Relaxed point defects in C2ON2 (P63/m)

Each is one defect in a periodic cell, named by the atoms that it adds and removes. Nearby atoms may have rearranged, and its site needn't be the most stable one. Unless it was free, the lattice is the bulk crystal's, which may come from another functional.

P in place of one C atom (C35N36O18P, atomic moments summing to 0.6 μB), loosely relaxed in r2SCAN+rVV10:
90
Lattice="9.0531 0 -5.3424 -4.5266 7.8403 -5.3424 4.5266 7.8403 5.3424" pbc="T T T"
N 5.318 6.166 -9.345
N 2.729 8.01 -9.331
N 3.765 5.261 -6.667
N 3.436 6.343 -6.67
O 0.652 7.734 -6.655
N 6.397 7.717 -6.742
N 7.209 8.503 -6.725
C 7.629 10.813 -6.708
O 6.429 11.105 -6.703
C 5.578 3.746 -6.649
O 6.429 4.64 -6.626
C 0.312 8.92 -6.634
N 3.63 9.423 -6.553
N 2.534 9.702 -6.562
N 9.971 2.623 -4.062
N 5.265 6.414 -4.09
N -3.324 9.362 -4.124
C 0.382 3.858 -4.03
C 9.557 3.858 -3.982
O 2.657 4.553 -4.008
C 1.457 4.845 -4.014
C -1.37 5.542 -4.01
N -2.645 5.865 -4.006
C 0.965 6.215 -4.001
N 6.369 6.155 -3.997
C 10.035 6.282 -3.961
C -0.426 6.652 -4.005
C 8.662 6.791 -3.968
N 1.87 7.17 -3.985
O -0.768 7.838 -4.002
N 2.639 7.998 -3.966
O 8.408 7.998 -4.045
N 5.667 9.417 -4.022
N 5.334 10.498 -4.029
O 2.673 11.111 -4.031
C 4.956 11.757 -4.035
C 3.521 12.009 -4.036
O 7.223 12.461 -4.032
C 6.023 12.751 -4.032
C 3.195 13.43 -4.048
C 5.524 14.121 -4.026
N 6.441 15.065 -4.007
O 6.885 3.076 -3.913
C 7.614 5.777 -3.885
P 7.875 4.072 -3.42
N 2.538 0.596 -1.357
O 1.781 3.23 -1.374
N 3.72 5.164 -1.368
N 3.461 6.263 -1.395
N 6.445 7.678 -1.367
O 0.811 7.821 -1.351
C 0.464 9.005 -1.361
C -0.925 9.445 -1.372
N 3.773 9.52 -1.374
N 2.679 9.806 -1.37
C 1.402 10.122 -1.368
O 6.397 11.137 -1.353
C 1.086 11.546 -1.367
C -0.349 11.8 -1.365
O 1.938 12.44 -1.367
N -0.724 13.061 -1.36
C 3.455 1.539 -1.324
C 2.973 2.915 -1.343
C 5.472 3.607 -1.296
C 4.055 3.89 -1.329
O 6.33 4.507 -1.332
O 9.839 7.865 -1.332
N 7.199 8.522 -1.349
C 9.491 9.05 -1.33
C 8.096 9.481 -1.332
N 11.7 9.84 -1.322
C 10.425 10.165 -1.327
C 7.598 10.85 -1.337
C 8.668 11.842 -1.324
C 5.786 2.189 -1.235
O 2.719 4.681 1.261
C 1.507 4.916 1.332
N 6.443 5.899 1.287
N 5.347 6.179 1.278
C 8.658 6.709 1.312
O 8.302 7.891 1.323
N 2.723 8.005 1.324
N 5.58 9.347 1.292
N 5.272 10.435 1.303
O 2.62 11.069 1.324
C 3.475 11.961 1.323
N 1.915 7.216 1.351
N 3.468 6.301 3.986
N 6.275 7.628 3.958
N 3.732 9.522 4.019

P in place of one C atom (C35N36O18P, charge +1), loosely relaxed in HSE06:
90
Lattice="9.0531 0 -5.3424 -4.5266 7.8403 -5.3424 4.5266 7.8403 5.3424" pbc="T T T"
N 5.378 6.095 -9.382
N 2.712 8.009 -9.379
N 5.457 9.457 -9.259
N 6.495 7.651 -6.766
C 5.545 3.68 -6.743
O 6.39 4.57 -6.714
N 3.757 5.199 -6.722
N 3.463 6.282 -6.717
N 7.247 8.483 -6.738
N 2.812 9.461 -6.709
C 1.55 9.855 -6.744
C 7.621 10.8 -6.677
O 0.813 7.627 -6.595
C 0.522 8.812 -6.622
N 3.866 9.093 -6.636
O 6.418 11.057 -6.633
O 2.603 11.228 -4.258
N 5.077 6.679 -4.194
O 6.642 3.082 -4.121
N 6.121 6.285 -4.065
O 8.184 7.996 -4.079
C 4.884 11.813 -4.059
C 3.469 12.095 -4.135
C 3.163 13.512 -4.061
C -1.308 5.523 -3.993
N -2.588 5.82 -4.02
C -0.393 6.641 -3.971
C 8.426 6.799 -3.977
O -0.753 7.816 -3.998
N 5.53 9.469 -4.019
N 5.234 10.549 -4.043
O 7.153 12.471 -4.015
C 5.967 12.778 -4.029
C 5.497 14.152 -4.027
N 6.425 15.076 -4.031
C 0.478 3.884 -3.942
O 2.731 4.629 -3.908
C 1.526 4.885 -3.924
C 7.334 5.818 -3.923
C 1.002 6.236 -3.929
C 9.765 6.266 -3.905
N 1.867 7.218 -3.928
N 2.568 8.096 -3.933
N 9.582 2.653 -3.762
C 10.226 4.902 -3.792
C 9.171 3.891 -3.595
P 7.444 4.128 -3.499
O 6.831 4.214 -1.901
C 5.837 3.379 -1.577
C 4.519 3.811 -1.413
N 4.203 5.1 -1.442
N 3.816 6.148 -1.408
O 9.786 7.825 -1.353
C 0.473 9.037 -1.356
C 9.452 9.008 -1.38
C -0.918 9.447 -1.375
C 8.062 9.438 -1.355
N 2.67 9.848 -1.355
N 11.668 9.803 -1.399
C 10.392 10.105 -1.435
C 1.394 10.157 -1.376
C 7.572 10.805 -1.359
C 1.049 11.566 -1.378
C -0.385 11.804 -1.355
C 8.643 11.781 -1.387
O 1.883 12.469 -1.394
C 3.35 2.907 -1.25
N 6.437 7.632 -1.316
O 0.834 7.862 -1.323
N 7.172 8.483 -1.331
N 3.749 9.542 -1.339
O 6.38 11.098 -1.335
N -0.764 13.061 -1.343
N 2.719 0.651 -1.213
C 3.718 1.515 -1.228
O 2.209 3.326 -1.186
N 6.416 5.981 1.334
C 8.646 6.764 1.342
N 1.686 7.154 1.345
N 2.534 7.881 1.268
O 2.744 11.05 1.296
C 3.568 11.957 1.344
N 5.32 6.227 1.38
O 8.317 7.945 1.407
N 5.638 9.373 1.366
N 5.371 10.464 1.381
O 2.352 4.59 1.453
N 3.462 6.302 4.005
N 3.712 9.569 3.982
N 6.386 7.777 4.126

P in place of one C atom (C35N36O18P, atomic moments summing to 0.6 μB), loosely relaxed in HSE06:
90
Lattice="9.0531 0 -5.3424 -4.5266 7.8403 -5.3424 4.5266 7.8403 5.3424" pbc="T T T"
N 5.344 6.161 -9.348
N 2.714 7.983 -9.33
C 5.572 3.725 -6.671
O 6.418 4.615 -6.662
N 3.771 5.238 -6.681
N 3.453 6.314 -6.684
N 6.392 7.729 -6.732
O 0.683 7.79 -6.653
N 7.199 8.508 -6.72
C 7.631 10.811 -6.703
O 6.436 11.099 -6.699
C 0.332 8.966 -6.636
N 2.544 9.741 -6.556
N 3.628 9.45 -6.548
N 5.295 6.442 -4.084
O 8.396 7.973 -4.062
N -3.332 9.373 -4.098
N 9.962 2.623 -4.049
C 0.392 3.872 -4.025
C 9.547 3.855 -3.983
O 2.653 4.566 -4.015
C 1.459 4.855 -4.018
C -1.354 5.546 -4.01
N -2.626 5.866 -4.007
C 0.971 6.219 -4.012
N 6.382 6.156 -3.997
C 10.023 6.271 -3.99
C -0.414 6.65 -4.009
C 8.658 6.775 -3.988
N 1.875 7.169 -4.001
O -0.758 7.829 -4.005
N 2.645 7.985 -3.986
N 5.637 9.42 -4.018
N 5.317 10.495 -4.022
O 2.674 11.11 -4.015
C 4.945 11.752 -4.028
C 3.517 12.003 -4.024
O 7.201 12.451 -4.021
C 6.007 12.74 -4.024
C 3.195 13.416 -4.034
C 5.517 14.105 -4.02
N 6.432 15.045 -4.005
O 6.887 3.072 -3.929
C 7.62 5.762 -3.901
P 7.868 4.068 -3.439
N 2.563 0.612 -1.36
C 2.997 2.926 -1.352
O 1.807 3.226 -1.383
N 3.732 5.17 -1.37
N 3.478 6.262 -1.395
O 0.798 7.841 -1.363
C 0.449 9.018 -1.365
C -0.936 9.445 -1.372
N 3.746 9.518 -1.358
N 2.661 9.807 -1.358
C 1.389 10.124 -1.362
C 1.066 11.539 -1.355
C -0.361 11.8 -1.356
C 3.474 1.555 -1.332
C 5.484 3.634 -1.289
C 4.069 3.9 -1.336
O 6.335 4.531 -1.314
N 6.43 7.695 -1.349
O 9.83 7.867 -1.337
N 7.194 8.519 -1.34
C 9.483 9.047 -1.337
C 8.095 9.471 -1.334
N 11.69 9.83 -1.331
C 10.419 10.152 -1.341
C 7.604 10.835 -1.341
O 6.409 11.12 -1.35
C 8.669 11.821 -1.337
O 1.912 12.429 -1.348
N -0.732 13.058 -1.349
C 5.801 2.226 -1.23
O 2.694 4.675 1.259
C 1.489 4.911 1.322
N 6.447 5.887 1.305
N 5.361 6.169 1.297
C 8.656 6.687 1.32
N 1.898 7.205 1.332
O 8.301 7.863 1.329
N 2.701 7.987 1.315
N 5.582 9.371 1.311
N 5.281 10.452 1.315
O 2.643 11.083 1.331
C 3.491 11.972 1.328
N 3.475 6.294 3.996
N 6.303 7.653 3.96
N 3.716 9.523 4.017

P in place of one C atom (C35N36O18P, charge -1), relaxed in HSE06:
90
Lattice="9.0531 0 -5.3424 -4.5266 7.8403 -5.3424 4.5266 7.8403 5.3424" pbc="T T T"
N 5.326 6.21 -9.339
N 2.708 8 -9.305
C 5.595 3.77 -6.653
O 6.427 4.669 -6.694
N 3.774 5.26 -6.672
N 3.447 6.334 -6.677
N 6.372 7.752 -6.729
N 7.198 8.511 -6.719
C 7.64 10.806 -6.693
O 6.449 11.099 -6.667
O 0.588 7.748 -6.626
C 0.232 8.926 -6.611
N 3.533 9.524 -6.507
N 2.429 9.725 -6.489
N -3.303 9.395 -4.18
N 10.063 2.67 -4.134
C 0.341 3.871 -4.092
O 2.609 4.536 -4.085
C 1.42 4.841 -4.075
N 5.377 6.262 -4.082
O 8.476 7.984 -4.072
C 9.659 3.89 -4.035
C -1.381 5.565 -4.021
N -2.648 5.901 -4.005
N 6.494 6.083 -3.97
C 0.952 6.211 -4.034
C 10.107 6.29 -3.987
C -0.427 6.658 -4.015
C 8.727 6.777 -3.971
N 1.872 7.145 -4.019
O -0.757 7.839 -3.989
N 2.663 7.94 -4.001
N 5.651 9.424 -4.031
N 5.336 10.5 -4.025
O 2.698 11.101 -3.96
C 4.961 11.757 -4.021
C 3.531 12.002 -4.003
O 7.212 12.47 -4.023
C 6.015 12.752 -4.023
C 3.2 13.412 -4.023
C 5.517 14.112 -4.013
N 6.428 15.06 -3.99
O 7.03 3.118 -3.769
C 7.732 5.754 -3.821
P 8.033 4.043 -3.121
O 1.691 3.158 -1.554
C 2.88 2.871 -1.456
N 3.611 5.12 -1.463
N 3.42 6.224 -1.496
N 2.475 0.558 -1.396
C 3.374 1.507 -1.366
C 3.934 3.85 -1.412
N 6.515 7.684 -1.41
O 0.807 7.834 -1.404
N 7.256 8.526 -1.372
C 0.454 9.009 -1.378
C -0.928 9.44 -1.373
N 3.746 9.502 -1.375
N 2.663 9.798 -1.369
C 1.393 10.119 -1.364
O 6.434 11.12 -1.375
C 1.075 11.534 -1.353
C -0.349 11.794 -1.356
N -0.73 13.05 -1.352
O 9.893 7.915 -1.274
C 9.533 9.089 -1.289
C 8.14 9.495 -1.33
N 11.726 9.88 -1.266
C 10.455 10.204 -1.279
C 7.634 10.85 -1.342
C 8.685 11.849 -1.321
O 1.923 12.424 -1.342
C 5.679 2.189 -1.163
C 5.341 3.6 -1.198
O 6.148 4.513 -1.066
O 2.808 4.736 1.17
N 5.539 9.374 1.227
N 5.225 10.45 1.239
C 1.586 4.93 1.262
N 6.453 5.894 1.314
N 5.379 6.216 1.305
C 8.656 6.686 1.321
N 1.966 7.228 1.332
O 8.292 7.859 1.32
N 2.76 8.026 1.316
O 2.59 11.107 1.321
C 3.447 11.988 1.3
N 6.221 7.592 3.928
N 3.458 6.279 3.992
N 3.738 9.53 4.069

Sb in place of one C atom (C35N36O18Sb, charge +1), loosely relaxed in r2SCAN+rVV10:
90
Lattice="9.0531 0 -5.3424 -4.5266 7.8403 -5.3424 4.5266 7.8403 5.3424" pbc="T T T"
N 2.711 7.972 -9.405
N 3.732 5.296 -6.753
N 3.377 6.368 -6.806
N 6.297 7.756 -6.767
C 5.566 3.799 -6.673
O 6.415 4.69 -6.669
O 0.778 7.857 -6.679
N 7.11 8.538 -6.705
C 0.397 9.024 -6.718
C 7.563 10.844 -6.686
O 6.358 11.151 -6.726
N 2.611 9.808 -6.604
N 3.658 9.397 -6.489
N -3.362 9.126 -4.42
N 4.969 6.394 -4.315
C 9.703 3.64 -4.054
C 0.338 3.912 -4.074
O 2.607 4.623 -4.059
C 1.404 4.906 -4.057
O 2.58 11.151 -4.052
N 9.77 13.973 -4.053
C -1.426 5.587 -4.04
N -2.706 5.889 -4.044
N 5.94 5.995 -3.955
C 0.902 6.273 -4.026
C -0.492 6.701 -4.034
N 1.796 7.237 -3.999
O -0.834 7.889 -4.039
N 2.546 8.083 -3.971
N 5.261 10.489 -3.95
C 3.451 12.024 -3.962
O 7.156 12.425 -4.021
C 5.964 12.731 -3.975
C 5.482 14.108 -3.978
N 6.413 15.04 -4.026
C 10.171 6.084 -3.855
O 8.312 7.607 -3.9
N 5.663 9.432 -3.948
C 4.879 11.75 -3.94
C 3.141 13.454 -3.942
O 7.408 3.009 -3.81
C 8.352 3.727 -3.536
C 8.809 6.57 -3.545
Sb 8.356 5.142 -1.829
N 2.643 0.626 -1.468
C 3.032 2.957 -1.486
O 1.841 3.263 -1.5
C 5.505 3.688 -1.485
C 4.11 3.954 -1.512
O 6.312 4.691 -1.52
N 3.746 5.227 -1.513
N 3.402 6.3 -1.493
C 3.535 1.597 -1.434
C 5.869 2.318 -1.374
N 3.697 9.512 -1.368
N 11.702 9.891 -1.367
C 7.589 10.886 -1.353
O 6.386 11.156 -1.367
C 8.651 11.882 -1.36
O 1.877 12.439 -1.37
N -0.767 13.09 -1.361
N 6.598 7.6 -1.29
O 0.709 7.834 -1.275
O 9.853 7.912 -1.319
N 7.228 8.543 -1.309
C 0.378 9.021 -1.296
C 9.5 9.101 -1.319
C -1.013 9.472 -1.307
C 8.1 9.519 -1.33
N 2.605 9.807 -1.345
C 1.329 10.128 -1.326
C 10.426 10.215 -1.314
C 1.021 11.551 -1.345
C -0.415 11.823 -1.34
N 1.036 2.409 1.023
O 2.832 4.515 1.081
N 2.676 7.953 1.204
N 5.537 9.401 1.22
N 5.232 10.49 1.243
C 1.633 4.711 1.301
N 5.295 6.214 1.314
N 2.006 7.047 1.298
O 2.578 11.11 1.313
C 3.428 12.005 1.298
N 6.39 5.933 1.358
C 8.626 6.72 1.384
O 8.295 7.908 1.355
N 6.406 7.636 3.843
N 3.736 9.586 3.919
N 3.473 6.345 3.963

Sb in place of one C atom (C35N36O18Sb, charge -1), relaxed in r2SCAN+rVV10:
90
Lattice="9.0531 0 -5.3424 -4.5266 7.8403 -5.3424 4.5266 7.8403 5.3424" pbc="T T T"
N 5.235 6.234 -9.337
N 2.605 8.031 -9.301
N 5.47 9.37 -9.071
O 6.268 4.502 -6.811
C 5.433 3.59 -6.689
N 3.687 5.14 -6.652
N 3.521 6.26 -6.68
O 0.808 7.817 -6.707
C 0.468 9.006 -6.721
N 2.695 9.779 -6.662
N 6.876 8.571 -6.582
N 3.776 9.453 -6.6
C 7.918 9.452 -6.595
C 7.502 10.84 -6.564
O 6.322 11.223 -6.526
N 6.606 7.407 -6.391
Sb 8.296 5.813 -6.022
C 8.279 4.135 -4.501
C 9.227 6.95 -4.383
O 7.399 3.31 -4.292
C 9.682 3.927 -4.078
C -1.462 5.584 -4.075
C 0.871 6.267 -4.072
C -0.521 6.699 -4.103
N 1.773 7.225 -4.067
O -0.87 7.88 -4.143
N 2.538 8.057 -4.062
C 0.299 3.909 -4.013
O 2.57 4.616 -3.997
C 1.368 4.903 -4.023
N -2.735 5.913 -4.042
N 4.975 6.455 -4.045
O 8.912 8.08 -4.046
O 2.65 11.042 -4
C 3.501 11.936 -3.969
C 3.169 13.355 -3.96
C 5.491 14.057 -3.951
N 6.383 15.023 -3.953
N 5.914 5.883 -3.872
N 5.753 9.388 -3.939
N 5.34 10.44 -3.943
C 4.932 11.691 -3.938
O 7.194 12.409 -3.88
C 5.993 12.691 -3.923
N 9.985 2.662 -3.845
O 0.619 7.871 -1.553
N 2.678 0.667 -1.363
C 3.606 1.599 -1.386
C 5.945 2.271 -1.376
C 3.118 2.971 -1.372
O 1.919 3.263 -1.362
C 4.193 3.959 -1.368
C 0.232 9.054 -1.383
N 3.567 9.401 -1.398
N 2.489 9.758 -1.385
C 1.232 10.127 -1.352
C 5.628 3.695 -1.339
O 6.482 4.581 -1.278
N 3.793 5.21 -1.334
N 3.367 6.259 -1.303
N 6.239 7.622 -1.264
N 7.059 8.401 -1.265
C 9.372 8.907 -1.267
C 7.976 9.344 -1.267
N 11.594 9.745 -1.337
C 10.307 10.026 -1.309
C 7.477 10.718 -1.262
O 6.277 11.01 -1.261
C 0.969 11.552 -1.293
C 8.542 11.702 -1.272
O 1.846 12.429 -1.323
N 12.468 6.332 -1.181
O 9.722 7.727 -1.231
C -0.451 11.821 -1.212
N -0.798 13.083 -1.195
C 1.743 4.864 1.326
C 1.448 6.29 1.313
O 2.543 11.104 1.315
C 3.389 12.002 1.3
N 6.418 5.825 1.385
N 5.327 6.122 1.392
C 8.623 6.634 1.38
O 8.261 7.816 1.376
N 5.605 9.432 1.366
N 5.22 10.496 1.352
O 2.912 4.458 1.458
N 2.427 7.139 1.52
N 3.054 8.095 1.55
N 6.373 7.741 4.005
N 3.648 9.518 3.983

Sb in place of one C atom (C35N36O18Sb, atomic moments summing to 0.6 μB), loosely relaxed in r2SCAN+rVV10:
90
Lattice="9.0531 0 -5.3424 -4.5266 7.8403 -5.3424 4.5266 7.8403 5.3424" pbc="T T T"
N 5.228 6.226 -9.343
N 2.621 8.028 -9.315
N 5.563 9.291 -8.982
O 6.269 4.63 -6.657
N 3.38 6.262 -6.66
O 0.742 7.845 -6.706
C 0.41 9.035 -6.717
N 2.635 9.804 -6.658
C 5.463 3.663 -6.632
N 3.678 5.173 -6.639
N 3.721 9.495 -6.603
C 7.569 10.79 -6.571
N 6.797 7.329 -6.46
N 7.077 8.479 -6.542
O 6.378 11.124 -6.544
Sb 8.309 5.558 -6.114
C 8.263 3.975 -4.493
C 9.008 6.809 -4.387
O 7.357 3.197 -4.236
C -1.461 5.602 -4.087
C 0.869 6.286 -4.074
C -0.521 6.721 -4.098
O -0.866 7.904 -4.101
C 9.65 3.824 -4.032
C 0.298 3.928 -4.049
O 2.57 4.632 -4.024
C 1.369 4.921 -4.05
N -2.737 5.924 -4.047
N 4.981 6.458 -3.995
N 1.773 7.244 -4.045
O 8.58 7.878 -4.005
N 2.54 8.073 -4.017
N 5.707 9.392 -3.961
N 5.319 10.453 -3.961
O 2.64 11.061 -3.992
C 4.924 11.708 -3.959
C 3.49 11.955 -3.977
C 3.163 13.376 -3.975
C 5.488 14.071 -3.975
N 6.387 15.031 -3.972
N 5.932 5.89 -3.9
O 7.19 12.418 -3.905
C 5.988 12.704 -3.945
N 9.998 2.575 -3.772
N 2.623 0.709 -1.364
C 3.548 1.644 -1.385
C 5.887 2.299 -1.368
C 3.065 3.016 -1.364
C 4.15 3.992 -1.356
O 0.752 7.834 -1.413
N 11.647 9.82 -1.353
O 1.865 3.32 -1.349
C 5.589 3.726 -1.34
O 6.448 4.608 -1.298
N 3.781 5.252 -1.314
N 3.434 6.329 -1.273
N 6.331 7.628 -1.299
O 9.827 7.807 -1.297
N 7.139 8.417 -1.304
C 0.367 9.021 -1.333
C 9.44 8.974 -1.305
C 8.042 9.379 -1.304
N 3.679 9.465 -1.342
N 2.593 9.786 -1.349
C 1.323 10.121 -1.34
C 10.363 10.118 -1.314
C 7.519 10.738 -1.289
O 6.32 11.021 -1.284
C 1.02 11.544 -1.304
C 8.575 11.746 -1.278
O 1.877 12.436 -1.325
N 12.498 6.297 -1.211
C -1.018 9.414 -1.242
C -0.41 11.787 -1.236
N -0.77 13.049 -1.224
C 1.663 4.824 1.336
C 1.278 6.238 1.287
O 8.264 7.838 1.335
N 5.569 9.438 1.339
N 5.208 10.509 1.322
C 3.389 12.02 1.291
N 6.413 5.85 1.374
N 5.323 6.148 1.386
C 8.62 6.655 1.354
O 2.537 11.128 1.353
O 2.845 4.487 1.48
N 2.229 7.127 1.467
N 2.897 8.047 1.509
N 6.344 7.755 4.001
N 3.68 9.512 3.954

Sb in place of one C atom (C35N36O18Sb, charge +3), loosely relaxed in r2SCAN+rVV10:
90
Lattice="9.0531 0 -5.3424 -4.5266 7.8403 -5.3424 4.5266 7.8403 5.3424" pbc="T T T"
O 6.048 4.586 -6.792
N 6.345 7.856 -6.793
C 0.455 9.094 -6.766
N 3.779 9.684 -6.822
N 2.672 9.921 -6.826
C 5.213 3.589 -6.683
N 3.472 5.128 -6.667
N 3.176 6.215 -6.685
O 0.8 7.914 -6.71
N 6.993 8.79 -6.646
C 7.923 9.679 -6.523
O 6.402 11.494 -6.543
C 7.566 11.098 -6.447
Sb 7.557 5.734 -6.121
O 7.998 4.075 -4.87
N 5.807 6.115 -4.436
O 8.569 6.662 -4.325
C 9.08 4.348 -4.243
N 2.6 8.089 -4.074
N -3.408 8.992 -4.112
N 7.057 0.249 -4.006
O 2.596 4.716 -4.025
C 1.392 4.986 -3.991
C 9.418 5.789 -4.015
N -2.729 5.889 -3.981
C 0.87 6.353 -4.013
C -0.521 6.761 -4.01
N 1.781 7.311 -4.045
O -0.91 7.935 -4.032
N 5.63 9.401 -3.994
N 5.243 10.466 -3.972
O 2.561 11.1 -4.023
C 4.858 11.719 -3.956
C 3.421 11.982 -3.997
C 3.118 13.411 -4.006
N 9.74 13.939 -3.984
C 5.461 14.078 -3.986
N 6.352 15.043 -3.994
C 10.177 3.592 -3.897
C 0.346 3.969 -3.923
C -1.437 5.615 -3.915
O 7.133 12.397 -3.854
C 5.937 12.705 -3.923
N 5.033 6.243 -3.65
O 6.429 4.695 -1.622
C 5.917 2.376 -1.492
C 5.587 3.799 -1.518
O 9.673 7.772 -1.53
N 2.69 0.714 -1.414
C 3.582 1.684 -1.422
C 4.149 4.043 -1.402
C 9.254 8.922 -1.411
C 7.856 9.307 -1.357
C 3.086 3.041 -1.345
N 3.721 5.278 -1.278
N 6.133 7.566 -1.285
O 0.402 7.873 -1.277
N 6.954 8.337 -1.325
N 3.596 9.338 -1.342
N 2.521 9.677 -1.292
N 11.472 9.827 -1.335
C 10.172 10.084 -1.332
C 7.313 10.66 -1.292
C 8.363 11.689 -1.303
O 1.885 3.342 -1.214
C 0.234 9.103 -1.247
C 1.267 10.102 -1.239
O 6.119 10.938 -1.247
C 1.084 11.557 -1.167
O 2.009 12.362 -1.207
N 3.252 6.3 -1.14
N -0.583 13.241 -1.08
C -0.321 11.951 -1.044
N 1.166 2.276 1.309
N 6.376 5.905 1.348
C 8.592 6.68 1.312
O 8.258 7.867 1.263
N 5.291 6.225 1.365
N 5.595 9.466 1.422
N 5.27 10.547 1.424
C 3.438 12.023 1.416
O 2.597 11.121 1.453
O 3.478 4.147 1.637
C 2.318 4.479 1.643
N 2.382 6.999 1.637
N 2.9 7.998 1.586
C 1.726 5.853 1.652
N 6.479 7.698 3.934
N 3.512 9.545 4.029
N 3.683 6.5 4.222

Sb in place of one C atom (C35N36O18Sb, charge +2, atomic moments summing to 0.7 μB), loosely relaxed in r2SCAN+rVV10:
90
Lattice="9.0531 0 -5.3424 -4.5266 7.8403 -5.3424 4.5266 7.8403 5.3424" pbc="T T T"
N 5.217 6.153 -9.368
N 5.587 9.011 -9.391
O 6.156 4.751 -6.833
O 0.76 7.905 -6.768
C 0.421 9.09 -6.792
N 3.743 9.646 -6.796
N 2.64 9.9 -6.802
C 5.358 3.76 -6.708
N 3.578 5.254 -6.678
N 3.29 6.343 -6.7
N 6.516 7.524 -6.66
N 6.805 8.685 -6.582
C 7.832 9.519 -6.497
O 6.357 11.369 -6.484
Sb 7.918 5.901 -6.428
C 7.515 10.942 -6.425
O 7.897 4.089 -4.708
O 8.602 6.726 -4.388
N 5.741 6.102 -4.327
C 8.978 4.363 -4.163
O -0.882 7.943 -4.155
N 7.024 0.278 -4.051
C 1.385 4.969 -4.055
C 0.877 6.339 -4.123
C -0.509 6.767 -4.126
N 1.792 7.292 -4.134
N 2.608 8.074 -4.142
C 0.327 3.964 -4.001
O 2.585 4.691 -4.036
C -1.44 5.633 -3.993
C 9.374 5.82 -4
N -2.732 5.921 -4.047
O 2.591 11.073 -3.995
C 3.438 11.969 -3.973
C 3.117 13.395 -3.992
C 5.447 14.09 -4.01
N 6.326 15.067 -4.03
N 10.15 2.295 -3.948
N 5.653 9.407 -3.925
N 5.271 10.472 -3.924
C 4.875 11.725 -3.928
O 7.142 12.435 -3.858
C 5.941 12.723 -3.924
C 10.108 3.602 -3.818
N 4.97 6.282 -3.549
C 5.886 2.367 -1.47
O 6.423 4.683 -1.453
O 9.795 7.913 -1.486
N 2.654 0.717 -1.442
C 3.549 1.682 -1.446
C 5.572 3.794 -1.433
C 4.13 4.041 -1.361
O 0.317 7.736 -1.378
C 9.382 9.07 -1.392
N 3.524 9.255 -1.364
C 3.061 3.043 -1.349
N 6.287 7.675 -1.27
N 7.09 8.466 -1.312
C 0.113 8.986 -1.264
C 7.981 9.446 -1.347
N 2.43 9.53 -1.319
C 1.177 9.952 -1.252
N 11.586 9.953 -1.333
C 10.294 10.233 -1.331
C 7.436 10.797 -1.289
C 8.483 11.824 -1.311
O 1.861 3.345 -1.236
N 3.702 5.272 -1.225
O 6.236 11.06 -1.24
C 1.016 11.416 -1.174
O 1.951 12.21 -1.234
N 3.221 6.289 -1.088
N -0.632 13.102 -1.063
C -0.375 11.813 -1.026
O 8.225 7.859 1.249
C 8.575 6.676 1.303
C 3.423 12.033 1.345
N 6.371 5.874 1.354
N 5.283 6.182 1.365
N 5.57 9.461 1.38
N 5.242 10.542 1.367
O 2.575 11.14 1.399
N 2.884 7.971 1.637
O 3.408 4.126 1.675
C 2.245 4.464 1.691
C 1.678 5.847 1.704
N 2.358 6.975 1.679
N 6.439 7.703 3.906
N 3.617 9.637 4.033
N 3.638 6.363 4.232

Sb in place of one C atom (C35N36O18Sb, charge +2, atomic moments summing to 0.7 μB), relaxed in HSE06:
90
Lattice="9.0531 0 -5.3424 -4.5266 7.8403 -5.3424 4.5266 7.8403 5.3424" pbc="T T T"
N 5.247 6.134 -9.356
N 5.555 9.036 -9.391
O 6.18 4.765 -6.805
O 0.76 7.93 -6.771
C 0.409 9.105 -6.798
N 3.711 9.662 -6.788
N 2.619 9.921 -6.802
C 5.386 3.775 -6.699
N 3.619 5.27 -6.674
N 3.34 6.352 -6.691
N 6.554 7.499 -6.653
N 6.829 8.657 -6.572
C 7.84 9.496 -6.487
O 6.367 11.334 -6.464
Sb 7.932 5.911 -6.433
C 7.519 10.915 -6.41
O 7.88 4.095 -4.704
O 8.576 6.716 -4.401
N 5.718 6.137 -4.3
C 8.947 4.369 -4.152
O -0.894 7.904 -4.166
O 2.586 4.708 -4.078
C 1.389 4.97 -4.089
C 0.877 6.332 -4.138
C -0.507 6.74 -4.137
N 1.781 7.292 -4.135
N 2.579 8.078 -4.124
N 7.047 0.239 -4.036
C 0.348 3.959 -4.039
C -1.424 5.606 -3.986
C 9.344 5.823 -3.995
N -2.714 5.891 -4.035
O 2.606 11.084 -3.993
C 3.445 11.978 -3.971
C 3.12 13.395 -3.99
C 5.442 14.091 -3.998
N 6.326 15.057 -4.016
N 10.115 2.309 -3.937
N 5.631 9.424 -3.94
N 5.266 10.485 -3.933
C 4.876 11.736 -3.928
O 7.128 12.45 -3.851
C 5.932 12.73 -3.917
C 10.071 3.614 -3.799
N 4.944 6.346 -3.542
C 3.541 1.678 -1.451
C 5.867 2.38 -1.479
O 6.382 4.686 -1.454
O 9.812 7.951 -1.51
N 2.647 0.716 -1.439
C 3.05 3.032 -1.367
C 5.54 3.796 -1.442
C 4.104 4.033 -1.377
O 0.326 7.729 -1.377
C 9.403 9.103 -1.407
N 3.51 9.255 -1.358
C 8.012 9.474 -1.366
O 1.854 3.323 -1.267
N 6.346 7.693 -1.309
N 7.128 8.493 -1.342
C 0.118 8.971 -1.259
N 2.425 9.526 -1.313
N 11.598 9.955 -1.322
C 10.313 10.252 -1.33
C 7.476 10.819 -1.306
O 6.283 11.082 -1.267
C 8.519 11.84 -1.313
N 3.673 5.26 -1.243
C 1.172 9.935 -1.241
C 1.005 11.39 -1.158
O 1.933 12.183 -1.216
N 3.223 6.281 -1.107
C -0.379 11.782 -1.007
N -0.632 13.069 -1.036
N 6.378 5.875 1.349
C 8.577 6.668 1.31
O 8.228 7.844 1.255
N 5.57 9.463 1.334
N 5.263 10.54 1.321
C 3.451 12.019 1.332
N 5.3 6.187 1.355
O 2.615 11.123 1.394
N 2.883 7.937 1.65
O 3.359 4.15 1.704
C 2.198 4.474 1.716
C 1.632 5.85 1.728
N 2.331 6.967 1.701
N 6.42 7.725 3.914
N 3.615 9.625 4.052
N 3.651 6.323 4.264
